Relaxed structures from a DFT study of Te on S's site in free-standing monolayer 1T-PtS2

They can include metastable forms and reference structures, such as a clean host or a free molecule. Learned potentials proposed many of the starting structures, and made any amorphous part.

A slab (Pt25S49Te, charge +2, net moment 2 μB), relaxed in r2SCAN+rVV10:
75
Lattice="17.6178 0 0 -8.8089 15.2574 0 0 0 18" pbc="T T F"
S 5.266 1.008 7.522
S 8.809 1.011 7.507
S 12.352 1.009 7.524
S 3.513 4.062 7.542
S 7.047 4.059 7.495
S 10.571 4.059 7.495
S 14.105 4.061 7.543
S -1.748 7.109 7.516
S 1.749 7.109 7.516
S 5.282 7.122 7.492
S 8.809 7.117 7.472
S 12.337 7.122 7.491
S -3.521 10.174 7.503
S 0.001 10.173 7.507
S 3.521 10.175 7.504
S 7.042 10.173 7.493
S 10.576 10.173 7.493
S -5.29 13.241 7.522
S -1.763 13.223 7.509
S 1.764 13.223 7.51
S 5.29 13.242 7.524
S 8.808 13.234 7.549
S 1.735 1.028 7.605
S 15.884 1.028 7.607
S 0.001 4.042 7.596
Pt 8.809 3.05 8.747
Pt 3.533 6.103 8.747
Pt 7.052 6.104 8.728
Pt 10.567 6.104 8.728
Pt 14.085 6.104 8.747
Pt 8.809 9.147 8.728
Pt -5.285 9.153 8.742
Pt 5.286 9.153 8.743
Pt 1.774 3.061 8.848
Pt 5.287 3.057 8.751
Pt 12.331 3.058 8.752
Pt 15.845 3.061 8.848
Pt 0 6.106 8.796
Pt -1.761 9.157 8.752
Pt 1.761 9.158 8.753
Pt -3.522 12.205 8.756
Pt 0 12.207 8.751
Pt 3.522 12.205 8.757
Pt 7.051 12.195 8.753
Pt 10.567 12.195 8.753
Pt -5.285 15.255 8.804
Pt -1.76 15.255 8.757
Pt 1.761 15.255 8.758
Pt 5.286 15.255 8.806
Pt 8.81 15.236 8.859
S 7.048 2.041 9.992
S 10.57 2.042 9.993
S 5.303 5.096 9.993
S 8.809 5.094 9.977
S 12.315 5.097 9.994
S -3.53 8.135 9.988
S 3.53 8.135 9.989
S 7.055 8.131 9.976
S 10.564 8.131 9.976
S 0 8.153 10
S -5.289 11.18 9.991
S -1.763 11.187 9.998
S 1.763 11.187 9.999
S 5.289 11.18 9.993
S 8.809 11.164 9.995
S -3.51 14.231 10.006
S 0 14.243 10
S 3.51 14.231 10.007
S 3.565 2.031 10.059
S 14.053 2.032 10.06
S -1.78 5.128 10.053
S 1.781 5.127 10.054
S -7.019 14.197 10.063
S 7.021 14.198 10.063
Te 0.001 2.033 10.528

A slab (Pt25S49Te, charge +2), relaxed in r2SCAN+rVV10:
75
Lattice="17.6178 0 0 -8.8089 15.2574 0 0 0 18" pbc="T T F"
S 5.286 1.014 7.51
S 8.807 1.007 7.506
S 12.328 1.014 7.507
S 3.515 4.062 7.535
S 7.044 4.085 7.474
S 10.572 4.085 7.474
S 14.101 4.064 7.538
S 5.267 7.131 7.516
S 8.809 7.136 7.486
S 12.351 7.132 7.518
S -3.519 10.166 7.519
S -0.001 10.157 7.525
S 3.517 10.165 7.517
S 7.039 10.177 7.513
S 10.58 10.177 7.516
S -5.285 13.239 7.521
S -1.764 13.21 7.509
S 1.761 13.21 7.508
S 5.282 13.237 7.518
S 1.763 1.042 7.583
S 15.849 1.039 7.578
S -1.74 7.084 7.56
S 1.739 7.085 7.559
S 8.807 13.238 7.56
S 0.002 4 7.666
Pt 8.808 3.061 8.725
Pt 12.309 3.057 8.749
Pt 7.045 6.12 8.73
Pt 10.572 6.12 8.731
Pt 1.755 15.246 8.749
Pt -0.003 0.021 8.795
Pt 3.545 0.01 8.788
Pt 14.068 0.008 8.783
Pt 5.308 3.058 8.75
Pt 3.537 6.091 8.773
Pt 14.081 6.091 8.775
Pt -1.764 9.145 8.776
Pt 1.762 9.146 8.775
Pt -5.282 9.158 8.766
Pt 5.281 9.158 8.764
Pt 8.81 9.154 8.755
Pt -3.522 12.202 8.762
Pt -0.001 12.201 8.757
Pt 3.519 12.202 8.76
Pt 7.049 12.21 8.758
Pt 10.565 12.211 8.759
Pt -1.757 15.247 8.751
Pt 1.817 3.035 8.891
Pt 15.804 3.032 8.885
Pt 0.001 6.077 8.854
S 7.063 2.04 9.972
S 10.555 2.039 9.97
S 5.319 5.086 10.003
S 8.809 5.1 9.961
S 12.299 5.084 10.004
S -3.534 8.133 10.021
S 0 8.145 10.021
S 3.534 8.134 10.018
S 7.052 8.139 9.997
S 10.566 8.138 10
S -5.293 11.195 10.006
S -1.766 11.185 10.006
S 1.764 11.185 10.005
S 5.29 11.194 10.003
S 8.807 11.183 10.003
S -7.027 14.245 10.038
S -3.508 14.23 10.007
S 0 14.236 10.002
S 3.506 14.23 10.006
S 7.022 14.244 10.036
S 3.616 2.027 10.06
S 14.004 2.024 10.056
S -1.798 5.104 10.099
S 1.802 5.108 10.099
Te 0.001 2.057 10.526

A slab (Pt25S49Te), relaxed in r2SCAN+rVV10:
75
Lattice="17.6178 0 0 -8.8089 15.2574 0 0 0 18" pbc="T T F"
S 8.808 1.012 7.53
S 3.533 4.075 7.541
S 7.047 4.066 7.513
S 10.569 4.066 7.512
S 14.083 4.075 7.541
S 5.283 7.122 7.513
S 8.808 7.12 7.497
S 12.334 7.122 7.513
S -3.52 10.174 7.53
S -0.001 10.171 7.54
S 3.518 10.174 7.531
S 7.044 10.172 7.512
S 10.573 10.172 7.512
S -1.763 13.224 7.54
S 1.762 13.224 7.54
S 8.808 13.211 7.541
S 5.271 1.012 7.562
S 12.346 1.011 7.563
S -1.75 7.111 7.563
S 1.749 7.111 7.563
S -5.288 13.238 7.563
S 5.287 13.238 7.563
S 1.733 1.034 7.683
S 15.883 1.034 7.682
S 0 4.036 7.684
Pt 7.05 -0.002 8.787
Pt 10.567 -0.002 8.787
Pt 5.301 3.055 8.788
Pt 8.808 3.053 8.763
Pt 12.315 3.055 8.788
Pt -0.001 6.112 8.844
Pt 3.535 6.115 8.788
Pt 7.051 6.105 8.751
Pt 10.566 6.105 8.751
Pt 14.082 6.115 8.788
Pt 8.808 9.15 8.751
Pt -1.763 9.158 8.787
Pt 1.761 9.158 8.788
Pt 5.286 9.154 8.763
Pt 12.33 9.154 8.763
Pt -3.521 12.204 8.787
Pt -0.001 12.206 8.784
Pt 3.52 12.204 8.787
Pt 7.041 12.19 8.787
Pt 10.575 12.19 8.787
Pt -5.279 15.253 8.843
Pt 5.277 15.253 8.843
Pt 1.81 3.08 8.906
Pt 15.807 3.079 8.905
Pt 8.808 15.201 8.904
S 7.062 2.038 10.026
S 10.555 2.038 10.026
S 5.306 5.098 10.018
S 8.808 5.091 9.999
S 12.311 5.098 10.018
S -3.535 8.149 10.026
S 3.534 8.149 10.026
S 7.051 8.135 9.999
S 10.565 8.135 9.999
S -0.001 8.164 10.048
S -5.281 11.174 10.026
S -1.761 11.189 10.029
S 1.76 11.19 10.029
S 5.28 11.174 10.026
S 8.808 11.164 10.017
S -3.502 14.227 10.048
S -0.001 14.239 10.029
S 3.5 14.227 10.048
S 3.592 2.041 10.09
S 14.024 2.04 10.089
S -1.802 5.142 10.09
S 1.801 5.143 10.09
S -7.019 14.178 10.088
S 7.018 14.177 10.088
Te -0.001 2.033 10.503

A slab (Pt25S49Te, charge +1, net moment 1 μB), relaxed in r2SCAN+rVV10:
75
Lattice="17.6178 0 0 -8.8089 15.2574 0 0 0 18" pbc="T T F"
S 5.268 1.009 7.533
S 8.815 1.014 7.522
S 3.518 4.066 7.537
S 7.046 4.056 7.51
S 10.572 4.051 7.513
S 14.099 4.066 7.534
S -1.756 7.122 7.514
S 1.751 7.118 7.519
S 5.281 7.122 7.499
S 8.802 7.113 7.482
S 12.327 7.115 7.48
S -3.519 10.179 7.498
S 0.006 10.181 7.512
S 3.525 10.183 7.514
S 7.038 10.18 7.505
S 10.564 10.171 7.482
S -5.286 13.235 7.529
S -1.757 13.23 7.517
S 1.772 13.232 7.528
S 8.809 13.23 7.537
S 1.731 1.015 7.623
S 12.366 1.012 7.558
S -0.012 4.059 7.603
S 5.297 13.253 7.558
S 15.905 1.039 7.669
Pt 7.047 6.101 8.741
Pt 10.564 6.1 8.732
Pt 8.804 9.148 8.731
Pt 12.328 9.152 8.729
Pt 7.049 0 8.767
Pt 10.576 0.003 8.778
Pt 14.107 0.004 8.846
Pt 8.808 3.05 8.762
Pt 1.765 3.064 8.832
Pt 5.281 3.055 8.762
Pt 12.334 3.062 8.776
Pt -3.535 6.12 8.752
Pt -0.008 6.122 8.789
Pt 3.526 6.105 8.754
Pt -1.761 9.164 8.75
Pt 1.763 9.162 8.758
Pt 5.285 9.154 8.752
Pt -3.518 12.204 8.757
Pt 0.004 12.211 8.762
Pt 3.528 12.209 8.775
Pt 7.053 12.195 8.777
Pt 10.578 12.185 8.761
Pt -5.285 15.244 8.809
Pt -1.78 3.095 8.88
Pt 8.829 15.208 8.904
S 7.042 2.042 10.007
S 10.567 2.045 10.018
S 1.767 5.125 10.045
S 5.292 5.094 10.002
S 8.807 5.094 9.992
S 12.319 5.109 10
S -3.534 8.148 9.983
S 3.526 8.134 9.997
S 7.051 8.13 9.986
S 10.566 8.133 9.969
S -0.001 8.161 10.009
S -5.28 11.168 9.989
S -1.76 11.189 10
S 1.764 11.188 10.007
S 5.288 11.173 10.013
S 8.818 11.159 10.001
S -3.508 14.228 10.018
S 0 14.245 10.01
S 3.512 14.233 10.036
S 3.548 2.029 10.058
S 14.055 2.049 10.091
S -1.792 5.159 10.055
S -7.004 14.165 10.072
S 7.032 14.181 10.095
Te -0.009 2.024 10.52

A slab (Pt25S49Te, charge +1, net moment 1 μB), relaxed in HSE06:
75
Lattice="17.6268 0 0 -8.8134 15.2653 0 0 0 18" pbc="T T F"
S 3.523 4.069 7.548
S 7.049 4.055 7.536
S 10.581 4.05 7.539
S -1.758 7.131 7.528
S 1.754 7.126 7.533
S 5.284 7.125 7.519
S 8.807 7.114 7.502
S 12.333 7.119 7.5
S -3.521 10.186 7.517
S 0.006 10.19 7.535
S 3.526 10.191 7.537
S 7.042 10.184 7.523
S 10.572 10.174 7.501
S -5.287 13.24 7.548
S -1.757 13.239 7.544
S 1.73 1.012 7.628
S 5.27 1.011 7.557
S 8.821 1.014 7.552
S 12.372 1.013 7.586
S -0.013 4.066 7.597
S 14.106 4.068 7.551
S 1.773 13.242 7.556
S 8.813 13.231 7.55
S 5.298 13.258 7.581
S 15.912 1.036 7.678
Pt -3.536 6.125 8.747
Pt 3.527 6.11 8.75
Pt 7.051 6.104 8.741
Pt 10.571 6.104 8.734
Pt -1.763 9.171 8.75
Pt 8.811 9.15 8.728
Pt 12.336 9.157 8.726
Pt 7.05 0.002 8.773
Pt 10.583 0.004 8.787
Pt 14.117 0.003 8.845
Pt 1.762 3.068 8.81
Pt 5.281 3.058 8.765
Pt 8.814 3.051 8.769
Pt 12.345 3.063 8.783
Pt -0.008 6.126 8.775
Pt 1.764 9.167 8.757
Pt 5.288 9.159 8.751
Pt -3.521 12.211 8.759
Pt 0.004 12.219 8.768
Pt 3.53 12.217 8.78
Pt 7.055 12.198 8.778
Pt 10.584 12.188 8.757
Pt -5.292 15.252 8.804
Pt -1.776 3.096 8.863
Pt 8.83 15.209 8.893
S 10.573 8.138 9.949
S 3.531 2.03 10.032
S 7.041 2.046 9.992
S 10.576 2.05 10.004
S 1.761 5.119 10.011
S 5.291 5.099 9.981
S 8.812 5.1 9.975
S 12.33 5.114 9.98
S -1.788 5.157 10.022
S 3.528 8.136 9.974
S 7.056 8.134 9.963
S -3.535 8.152 9.962
S -0.003 8.161 9.983
S -5.283 11.173 9.969
S -1.763 11.195 9.982
S 1.765 11.192 9.99
S 5.292 11.177 9.993
S 8.823 11.163 9.976
S -7.012 14.171 10.046
S -3.516 14.237 10
S 3.519 14.242 10.024
S -0.001 14.254 9.997
S 14.079 2.049 10.07
S 7.038 14.188 10.073
Te -0.01 2.014 10.5

A slab (Pt25S49Te), relaxed in HSE06:
75
Lattice="17.6268 0 0 -8.8134 15.2653 0 0 0 18" pbc="T T F"
S 7.052 4.069 7.538
S 10.575 4.069 7.538
S 5.287 7.126 7.538
S 8.813 7.124 7.523
S 12.34 7.127 7.538
S 7.048 10.177 7.538
S 10.579 10.177 7.538
S 5.275 1.012 7.587
S 8.813 1.013 7.556
S 12.352 1.012 7.586
S 3.54 4.079 7.562
S 14.087 4.079 7.562
S -1.751 7.115 7.586
S 1.751 7.115 7.586
S -3.521 10.18 7.556
S 0 10.176 7.564
S 3.521 10.18 7.556
S -5.29 13.244 7.587
S -1.763 13.23 7.565
S 1.763 13.23 7.565
S 5.29 13.244 7.587
S 8.814 13.213 7.563
S 1.736 1.033 7.702
S 15.891 1.033 7.701
S 0 4.04 7.701
Pt 5.305 3.057 8.791
Pt 8.814 3.055 8.768
Pt 12.322 3.057 8.79
Pt 0 6.114 8.845
Pt 3.537 6.119 8.79
Pt 7.055 6.109 8.756
Pt 10.572 6.109 8.756
Pt 14.09 6.119 8.79
Pt -5.289 9.159 8.768
Pt -1.763 9.163 8.791
Pt 1.763 9.163 8.791
Pt 5.289 9.159 8.768
Pt 8.813 9.155 8.757
Pt -3.523 12.21 8.791
Pt 0 12.212 8.788
Pt 3.522 12.21 8.791
Pt 7.046 12.196 8.791
Pt 10.581 12.196 8.791
Pt -5.281 15.261 8.845
Pt -1.76 15.264 8.791
Pt 1.76 15.264 8.791
Pt 5.281 15.261 8.845
Pt 1.812 3.082 8.901
Pt 15.815 3.082 8.9
Pt 8.813 15.208 8.901
S 7.066 2.038 10.009
S 10.561 2.038 10.009
S 5.308 5.1 10
S 8.813 5.093 9.983
S 12.319 5.1 10
S 7.055 8.139 9.984
S 10.572 8.139 9.984
S -3.535 8.153 10.009
S 0 8.167 10.03
S 3.535 8.153 10.009
S -5.283 11.18 10.01
S -1.761 11.195 10.012
S 1.762 11.195 10.012
S 5.283 11.181 10.01
S 8.813 11.171 10.001
S -3.504 14.235 10.03
S 0 14.246 10.012
S 3.504 14.235 10.03
S 3.591 2.042 10.069
S 14.036 2.042 10.069
S -1.801 5.142 10.069
S 1.801 5.142 10.069
S -7.023 14.187 10.07
S 7.023 14.188 10.07
Te 0 2.035 10.477

A slab (Pt25S49Te, charge -1, net moment 1 μB), relaxed in r2SCAN+rVV10:
75
Lattice="17.6178 0 0 -8.8089 15.2574 0 0 0 18" pbc="T T F"
S 5.269 1.014 7.544
S 8.805 1.017 7.506
S 12.345 1.017 7.529
S 3.55 4.073 7.505
S 7.053 4.08 7.478
S 10.573 4.074 7.483
S 14.015 4.114 7.468
S -1.756 7.11 7.529
S 1.757 7.112 7.529
S 5.288 7.125 7.489
S 8.806 7.122 7.473
S 12.329 7.115 7.484
S -3.525 10.175 7.506
S 0 10.171 7.505
S 3.521 10.173 7.499
S 7.044 10.167 7.489
S 10.565 10.16 7.478
S -5.291 13.239 7.544
S -1.765 13.225 7.509
S 1.763 13.224 7.505
S 5.29 13.232 7.529
S 8.818 13.199 7.505
S 15.893 1.026 7.646
S 0.01 4.033 7.646
S 1.729 1.036 7.658
Pt 8.804 3.052 8.74
Pt 7.051 6.106 8.73
Pt 10.566 6.106 8.728
Pt 8.808 9.15 8.73
Pt -5.289 9.159 8.74
Pt 5.287 9.154 8.739
Pt 3.524 0 8.823
Pt 7.049 -0.001 8.762
Pt 10.568 0.001 8.755
Pt 5.311 3.056 8.765
Pt 12.316 3.059 8.756
Pt -0.001 6.11 8.804
Pt 3.533 6.111 8.76
Pt 14.08 6.113 8.755
Pt -1.764 9.156 8.754
Pt 1.762 9.157 8.754
Pt -3.522 12.206 8.762
Pt 0 12.206 8.751
Pt 3.522 12.205 8.755
Pt 7.045 12.194 8.76
Pt 10.579 12.182 8.765
Pt 5.279 15.255 8.805
Pt 1.805 3.085 8.874
Pt 15.834 3.065 8.858
Pt 8.802 15.203 8.874
S 7.056 2.028 10.013
S 10.562 2.033 10.003
S 14.038 2.047 10.036
S -1.8 5.129 10.036
S 5.305 5.098 9.993
S 8.808 5.087 9.974
S 12.314 5.096 9.989
S -3.527 8.146 10.002
S 7.049 8.136 9.981
S 10.569 8.138 9.974
S -0.002 8.164 10.013
S 3.53 8.151 9.999
S -5.275 11.184 10.013
S -1.758 11.189 9.998
S 1.76 11.19 9.997
S 5.276 11.177 9.999
S 8.808 11.166 9.992
S -3.502 14.228 10.025
S 0.002 14.237 9.998
S 3.501 14.229 10.013
S 3.58 2.042 10.068
S 1.793 5.141 10.055
S -7.025 14.188 10.069
S 7.015 14.186 10.056
Te 0.073 1.99 10.532

A slab (Pt25S49Te, charge -2, net moment 2 μB), relaxed in r2SCAN+rVV10:
75
Lattice="17.6178 0 0 -8.8089 15.2574 0 0 0 18" pbc="T T F"
S 7.045 4.081 7.449
S 5.295 7.109 7.45
S 8.811 7.119 7.441
S 5.279 1.018 7.507
S 8.811 1.017 7.481
S 12.343 1.019 7.511
S 3.597 4.11 7.453
S 10.576 4.08 7.452
S 14.024 4.109 7.457
S -1.758 7.111 7.512
S 1.76 7.111 7.511
S 12.325 7.109 7.452
S -3.522 10.17 7.482
S 0.002 10.17 7.485
S 3.525 10.171 7.483
S 7.061 10.167 7.451
S 10.56 10.167 7.45
S 8.81 13.135 7.45
S -5.29 13.228 7.506
S -1.76 13.222 7.482
S 1.764 13.223 7.484
S 5.293 13.229 7.511
S 1.729 1.037 7.618
S 15.89 1.037 7.621
S 0 4.03 7.622
Pt 7.05 0 8.733
Pt 10.57 0.001 8.736
Pt 8.81 3.05 8.716
Pt 5.308 3.058 8.733
Pt 12.312 3.058 8.737
Pt 3.542 6.117 8.735
Pt 7.053 6.105 8.702
Pt 10.568 6.104 8.703
Pt 14.078 6.118 8.737
Pt 8.81 9.148 8.702
Pt -5.283 9.154 8.716
Pt -1.762 9.155 8.736
Pt 1.765 9.155 8.736
Pt 5.286 9.154 8.717
Pt -3.522 12.203 8.733
Pt 0.001 12.206 8.73
Pt 3.525 12.203 8.736
Pt 7.044 12.182 8.735
Pt 10.577 12.182 8.733
Pt 1.787 3.065 8.84
Pt 15.833 3.065 8.842
Pt 0.001 6.105 8.784
Pt 8.811 15.231 8.839
Pt -5.282 15.256 8.778
Pt 5.285 15.256 8.783
S 8.81 5.085 9.949
S 7.048 8.136 9.949
S 10.572 8.137 9.949
S 3.578 2.041 10.017
S 7.049 2.026 9.986
S 10.571 2.027 9.989
S 14.044 2.041 10.023
S -1.794 5.128 10.023
S 1.797 5.127 10.021
S 5.31 5.098 9.968
S 12.31 5.099 9.971
S -3.517 8.142 9.989
S 3.519 8.14 9.989
S 0.001 8.159 9.996
S -5.277 11.192 9.987
S -1.759 11.19 9.976
S 1.761 11.19 9.976
S 5.281 11.193 9.99
S 8.811 11.162 9.968
S -7.026 14.191 10.016
S -3.504 14.229 9.991
S 0 14.238 9.975
S 3.506 14.229 9.996
S 7.03 14.191 10.019
Te 0.001 2.034 10.559

A slab (Pt25S49Te), relaxed in HSE06:
75
Lattice="17.6268 0 0 -8.8134 15.2653 0 0 0 18" pbc="T T F"
S 7.054 4.068 7.538
S 10.577 4.068 7.54
S 5.289 7.125 7.538
S 8.816 7.123 7.525
S 12.342 7.125 7.54
S 7.05 10.175 7.538
S 10.581 10.175 7.538
S 5.277 1.012 7.584
S 8.816 1.013 7.555
S 12.354 1.012 7.587
S 3.542 4.079 7.561
S 14.088 4.078 7.565
S -1.75 7.114 7.587
S 1.753 7.114 7.585
S -3.52 10.178 7.555
S 0.002 10.175 7.563
S 3.523 10.178 7.555
S -5.288 13.243 7.584
S -1.761 13.229 7.562
S 1.765 13.229 7.563
S 5.292 13.243 7.586
S 8.815 13.211 7.56
S 1.737 1.033 7.698
S 15.892 1.033 7.7
S 0.001 4.039 7.7
Pt 5.307 3.056 8.79
Pt 8.815 3.054 8.769
Pt 12.324 3.056 8.793
Pt 0.002 6.113 8.845
Pt 3.539 6.118 8.79
Pt 7.057 6.107 8.757
Pt 10.574 6.107 8.759
Pt 14.091 6.118 8.793
Pt -5.288 9.158 8.769
Pt -1.761 9.162 8.791
Pt 1.765 9.161 8.79
Pt 5.291 9.157 8.769
Pt 8.815 9.153 8.757
Pt -3.521 12.209 8.789
Pt 0.002 12.211 8.786
Pt 3.524 12.21 8.79
Pt 7.048 12.195 8.79
Pt 10.583 12.195 8.79
Pt -5.279 15.26 8.842
Pt -1.758 15.263 8.789
Pt 1.762 15.263 8.791
Pt 5.283 15.26 8.845
Pt 1.814 3.081 8.899
Pt 15.816 3.081 8.901
Pt 8.815 15.207 8.899
S 7.067 2.037 10.009
S 10.562 2.036 10.011
S 5.31 5.099 10.001
S 8.815 5.092 9.986
S 12.321 5.099 10.004
S 7.057 8.138 9.985
S 10.574 8.139 9.985
S -3.533 8.153 10.011
S 0.002 8.165 10.03
S 3.537 8.152 10.01
S -5.281 11.18 10.009
S -1.76 11.195 10.011
S 1.763 11.194 10.011
S 5.285 11.18 10.01
S 8.816 11.171 10
S -3.502 14.234 10.028
S 0.001 14.245 10.011
S 3.505 14.234 10.03
S 3.593 2.04 10.067
S 14.038 2.04 10.07
S -1.798 5.141 10.07
S 1.803 5.14 10.068
S -7.021 14.187 10.067
S 7.026 14.187 10.068
Te 0.002 2.034 10.475

A slab (Pt25S49Te, charge -1, net moment 1 μB), relaxed in HSE06:
75
Lattice="17.6268 0 0 -8.8134 15.2653 0 0 0 18" pbc="T T F"
S 13.965 4.149 7.448
S 8.812 1.017 7.531
S 3.558 4.081 7.54
S 7.059 4.079 7.515
S 10.564 4.077 7.509
S 5.293 7.127 7.526
S 8.808 7.127 7.508
S 12.327 7.132 7.509
S -3.525 10.178 7.531
S 0.007 10.172 7.529
S 3.53 10.174 7.532
S 7.051 10.171 7.526
S 10.573 10.165 7.515
S -1.761 13.229 7.534
S 1.77 13.227 7.529
S 8.821 13.197 7.54
S 5.275 1.013 7.575
S 12.355 1.015 7.55
S -1.752 7.111 7.55
S 1.765 7.113 7.558
S -5.29 13.244 7.575
S 5.298 13.233 7.558
S 1.739 1.031 7.699
S 15.916 1.017 7.676
S 0.027 4.026 7.676
Pt 12.319 3.063 8.748
Pt 7.056 6.108 8.746
Pt 10.571 6.109 8.734
Pt 14.083 6.118 8.748
Pt -5.288 9.16 8.75
Pt 8.815 9.153 8.746
Pt 10.579 -0.001 8.756
Pt 14.101 -0.001 8.807
Pt 5.314 3.054 8.777
Pt 8.813 3.053 8.75
Pt 0.001 6.107 8.807
Pt 3.539 6.114 8.775
Pt -1.76 9.158 8.756
Pt 1.765 9.159 8.763
Pt 5.291 9.157 8.756
Pt -7.039 12.189 8.777
Pt -3.518 12.209 8.768
Pt 0.005 12.21 8.753
Pt 3.527 12.21 8.763
Pt 7.051 12.197 8.775
Pt -5.28 15.26 8.838
Pt -1.756 15.261 8.769
Pt 1.817 3.08 8.891
Pt 15.853 3.06 8.853
Pt 8.817 15.204 8.89
S 7.068 2.025 10
S 10.567 2.027 9.987
S 14.048 2.055 10.001
S -1.807 5.125 10.001
S 1.794 5.142 10.043
S 5.311 5.096 9.988
S 8.816 5.088 9.967
S 12.322 5.098 9.963
S 7.055 8.139 9.978
S 10.578 8.139 9.967
S -3.522 8.154 9.987
S -0.001 8.165 9.995
S 3.531 8.154 9.992
S -5.271 11.185 10
S -1.753 11.191 9.981
S 1.762 11.195 9.983
S 5.281 11.184 9.992
S 8.819 11.172 9.988
S -3.494 14.229 10.014
S 0.008 14.241 9.981
S 3.505 14.237 9.995
S 7.02 14.193 10.043
S 3.598 2.039 10.063
S -7.018 14.183 10.063
Te 0.125 1.963 10.552

A slab (Pt25S49Te, charge -1, net moment 1 μB), relaxed in HSE06:
75
Lattice="17.6268 0 0 -8.8134 15.2653 0 0 0 18" pbc="T T F"
S 3.664 4.151 7.449
S 5.275 1.018 7.549
S 8.818 1.02 7.529
S 7.067 4.079 7.508
S 10.572 4.082 7.514
S 14.073 4.084 7.539
S 5.303 7.134 7.509
S 8.823 7.129 7.507
S 12.338 7.129 7.526
S -3.526 10.176 7.531
S -0.003 10.174 7.528
S 3.529 10.18 7.53
S 7.058 10.167 7.514
S 10.58 10.173 7.525
S -1.766 13.229 7.527
S 1.765 13.231 7.532
S 8.81 13.199 7.538
S 12.355 1.015 7.573
S -1.761 7.115 7.559
S 1.756 7.112 7.55
S -5.295 13.236 7.557
S 5.294 13.246 7.573
S 1.715 1.02 7.677
S 15.892 1.034 7.697
S -0.022 4.029 7.677
Pt 5.311 3.065 8.748
Pt 8.818 3.055 8.749
Pt 3.548 6.12 8.748
Pt 7.06 6.111 8.734
Pt 10.574 6.11 8.745
Pt 5.292 9.162 8.749
Pt 8.816 9.156 8.745
Pt 3.529 0.002 8.806
Pt 7.052 0.001 8.754
Pt 12.316 3.056 8.776
Pt 0.003 6.109 8.807
Pt 14.092 6.116 8.775
Pt -5.288 9.159 8.755
Pt -1.762 9.161 8.762
Pt 1.764 9.16 8.756
Pt -3.523 12.212 8.762
Pt -0.001 12.212 8.752
Pt 3.522 12.211 8.767
Pt 7.042 12.191 8.775
Pt 10.58 12.199 8.774
Pt 1.76 15.263 8.767
Pt 5.283 15.263 8.836
Pt 1.778 3.062 8.854
Pt 15.814 3.082 8.89
Pt 8.813 15.206 8.889
S 7.064 2.029 9.986
S 10.563 2.027 9.998
S 3.584 2.057 10.001
S -1.791 5.144 10.043
S 1.811 5.128 10.002
S 5.309 5.1 9.963
S 8.815 5.09 9.966
S 12.32 5.097 9.987
S 7.053 8.142 9.967
S 10.576 8.142 9.977
S -3.527 8.156 9.992
S 0.005 8.167 9.995
S 3.526 8.157 9.987
S -5.277 11.186 9.992
S -1.758 11.198 9.981
S 1.757 11.194 9.979
S 5.274 11.187 9.998
S 8.812 11.174 9.987
S -7.017 14.196 10.042
S -3.501 14.24 9.994
S -0.004 14.243 9.979
S 3.497 14.232 10.012
S 14.033 2.041 10.061
S 7.021 14.186 10.061
Te -0.121 1.965 10.551

A slab (Pt25S49Te, charge -2), relaxed in HSE06:
75
Lattice="17.6268 0 0 -8.8134 15.2653 0 0 0 18" pbc="T T F"
S 13.738 4.281 7.266
S 8.802 1.023 7.534
S 12.358 1.015 7.529
S 7.06 4.094 7.519
S 10.532 4.087 7.487
S -1.751 7.109 7.529
S 8.784 7.141 7.512
S 12.302 7.154 7.486
S -3.535 10.184 7.534
S 0.01 10.172 7.524
S 3.531 10.173 7.544
S 7.044 10.177 7.55
S 10.561 10.158 7.519
S -1.764 13.231 7.54
S 1.772 13.223 7.524
S 5.266 1.012 7.612
S 3.554 4.08 7.571
S 1.773 7.111 7.57
S 5.285 7.129 7.55
S 5.304 13.228 7.57
S 8.82 13.201 7.57
S -5.294 13.252 7.612
S 15.95 1.012 7.707
S 0.048 3.999 7.707
S 1.746 1.028 7.764
Pt 10.581 0.003 8.744
Pt 12.304 3.08 8.695
Pt 10.559 6.116 8.716
Pt 14.06 6.123 8.696
Pt -1.763 9.153 8.744
Pt 14.107 0.013 8.8
Pt -1.74 3.04 8.841
Pt 5.317 3.053 8.804
Pt 8.805 3.056 8.755
Pt -0.008 6.095 8.801
Pt 3.531 6.112 8.802
Pt 7.049 6.112 8.763
Pt 1.762 9.158 8.77
Pt 5.286 9.16 8.778
Pt 8.808 9.158 8.763
Pt 12.332 9.165 8.755
Pt -7.036 12.188 8.804
Pt -3.516 12.208 8.784
Pt 0.006 12.209 8.752
Pt 3.526 12.214 8.769
Pt 7.049 12.204 8.801
Pt -1.754 15.26 8.784
Pt 1.824 3.072 8.95
Pt 8.827 15.203 8.949
Pt -5.276 15.259 8.892
S 14.057 2.096 9.935
S -1.838 5.097 9.935
S 12.316 5.102 9.917
S 7.068 2.016 10.025
S 10.574 2.023 9.981
S 5.31 5.095 10.014
S 8.818 5.09 9.968
S -3.516 8.149 9.982
S 7.048 8.143 10.002
S 10.577 8.137 9.968
S -0.013 8.163 9.989
S 3.521 8.158 10.013
S -5.263 11.19 10.025
S -1.747 11.184 9.98
S 1.757 11.198 9.987
S 5.271 11.19 10.012
S 8.818 11.172 10.013
S -3.476 14.219 10.044
S 0.017 14.24 9.98
S 3.501 14.248 9.988
S 3.61 2.037 10.118
S 1.778 5.148 10.066
S -7.01 14.173 10.117
S 7.007 14.205 10.065
Te 0.327 1.846 10.734
